Relaxed structures from a DFT study of the (11-21)[1-100] symmetric tilt grain boundary in hcp Re

They can include metastable forms and reference structures, such as a clean host or a free molecule. Learned potentials proposed many of the starting structures, and made any amorphous part.

One form of the boundary (Re40), relaxed in r2SCAN:
{"group": "C222_1", "cell": {"a": 4.777, "b": 9.34, "c": 26.379}, "sites": [["Re", "4a", 0.0459, 0.5, 0.5], ["Re", "4b", 0, 0.2255, 0.25], ["Re", "8c", 0.0411, 0.323, 0.6994], ["Re", "8c", 0.0438, 0.1324, 0.3507], ["Re", "8c", 0.0461, 0.044, 0.45], ["Re", "8c", 0.0468, 0.412, 0.6002], ["Re", "8c", 0.2092, 0.1382, 0.6252], ["Re", "8c", 0.21, 0.2288, 0.5252], ["Re", "8c", 0.2112, 0.3172, 0.4253], ["Re", "8c", 0.2149, 0.4021, 0.3263], ["Re", "8c", 0.2285, 0.0387, 0.7247]]}

The cleaved cell (Re40), relaxed in r2SCAN:
40
Lattice="4.7775 0 0 -2.3887 4.6702 0 0 0 39.3785" pbc="T T F"
Re -1.154 4.111 7.051
Re 2.55 1.719 7.611
Re 1.006 3.81 8.132
Re 0.252 1.204 8.695
Re -1.339 3.433 9.523
Re 2.623 0.876 10.122
Re 1.021 2.992 10.772
Re 0.226 0.467 11.435
Re 3.403 2.569 12.129
Re 0.232 4.67 12.759
Re 1.016 2.156 13.435
Re -2.161 4.305 14.087
Re 3.396 1.74 14.737
Re 0.229 3.87 15.398
Re 0.997 1.32 16.074
Re 2.602 3.459 16.703
Re 3.412 0.937 17.347
Re 0.191 3.055 18.023
Re 1.076 0.392 18.699
Re 2.384 2.578 19.359
Re 3.668 0.361 20.029
Re -0.211 3.021 20.69
Re 1.348 0.92 21.377
Re 2.163 3.437 22.019
Re 3.764 1.293 22.657
Re -0.245 3.857 23.31
Re 1.366 1.706 23.993
Re 2.147 4.275 24.636
Re -1.021 2.146 25.292
Re 2.155 0.001 25.95
Re 1.369 2.512 26.622
Re 4.541 0.428 27.247
Re -1.03 2.974 27.949
Re 2.152 0.837 28.61
Re 1.364 3.39 29.256
Re -0.206 1.282 29.857
Re -1.007 3.722 30.692
Re 2.141 1.663 31.248
Re 1.284 4.22 31.768
Re -0.028 1.935 32.328
